Relaxed crystal structures

Ba2Cu2ThTe5 (C2/m), relaxed in r2SCAN:
{"group": "C2/m", "cell": {"a": 15.14, "b": 4.526, "c": 10.454, "beta": 115.47}, "sites": [["Ba", "4i", 0.1749, 0, 0.6939], ["Cu", "4i", 0.4505, 0, 0.7156], ["Th", "2a", 0, 0, 0], ["Te", "2d", 0, 0.5, 0.5], ["Te", "4i", 0.1492, 0, 0.3172], ["Te", "4i", 0.3783, 0, 0.0645]]}

CuGaTe2 (P-4m2), relaxed in r2SCAN:
{"group": "P-4m2", "cell": {"a": 4.255, "c": 6.036}, "sites": [["Cu", "1a", 0, 0, 0], ["Ga", "1c", 0.5, 0.5, 0.5], ["Te", "2g", 0, 0.5, 0.2357]]}
